Relaxed surfaces of Be4Ni4P (R3m)

Miller indices refer to the conventional cell with roughly a = 3.6 Å, c = 22.3 Å. A slab's termination, or an adsorbate's site, needn't be the most stable one. Unless it was free, the lattice is the bulk crystal's, which may come from another functional.

A (0001) slab (8 Be, 8 Ni and 2 P atoms), relaxed in PBEsol with the first 6 atoms held:
18
Lattice="3.6402 0 0 -1.8201 3.1525 0 0 0 27.5291" pbc="T T F"
Be 0 0 11.607
Ni 0 2.102 12.264
Be 1.82 1.051 13.099
P 0 2.102 14.43
Ni 1.82 1.051 15.298
Be 0 0 16.025
P 0 0 7.076
Ni 0 2.102 7.824
Be 1.82 1.051 8.565
Ni 0 0 9.331
Be 0 2.102 10.032
Ni 1.82 1.051 10.855
Ni 0 2.102 16.775
Be 1.82 1.051 17.521
Ni 0 0 18.239
Be 0 2.102 19.182
Ni 1.82 1.051 19.67
Be 0 0 20.362

A (11-20) slab (24 Be, 24 Ni and 6 P atoms), relaxed in PBEsol:
54
Lattice="6.305 0 0 2.1017 7.4397 0 0 0 23.0805" pbc="T T F"
P 2.132 0.658 6.968
Be 6.276 2.262 6.999
Ni 2.071 2.899 7.006
Be 4.193 3.716 6.961
Be 2.085 5.123 7.007
Ni 4.213 5.924 7.022
Ni 4.134 1.529 7.145
Ni 6.301 4.48 7.053
Be 6.222 6.751 7.207
P 5.28 0.623 8.765
Ni 1.032 1.491 8.85
Be 3.108 2.264 8.834
Ni 5.248 2.964 8.838
Be 1.069 3.7 8.774
Ni 3.17 4.475 8.799
Be 5.274 5.253 8.794
Ni 7.413 5.891 8.812
Be 3.191 6.746 8.782
Ni 4.204 1.486 10.606
Be 6.31 2.218 10.644
Ni 2.1 2.959 10.639
Be 4.202 3.726 10.633
Ni 6.326 4.476 10.608
Be 2.13 5.24 10.644
Ni 4.224 5.9 10.621
Be 6.33 6.732 10.629
P 2.1 0.627 10.652
P 5.253 0.627 12.428
Be 3.158 2.218 12.436
Ni 5.252 2.959 12.441
Be 7.355 3.726 12.448
Be 5.282 5.24 12.436
Ni 1.052 1.486 12.474
Ni 3.174 4.476 12.472
Ni 7.376 5.9 12.46
Be 3.178 6.732 12.452
Ni 4.184 1.491 14.231
Be 6.26 2.264 14.247
Ni 2.096 2.964 14.242
P 2.127 0.623 14.315
Be 4.222 3.7 14.307
Ni 6.323 4.475 14.282
Be 2.122 5.253 14.287
Ni 4.26 5.891 14.268
Be 6.344 6.746 14.299
Ni 0.982 1.529 15.935
Be 3.069 6.751 15.874
Ni 3.148 4.48 16.027
P 5.284 0.658 16.112
Be 3.124 2.262 16.081
Ni 5.224 2.899 16.074
Be 7.345 3.716 16.119
Be 5.237 5.123 16.074
Ni 7.365 5.924 16.058
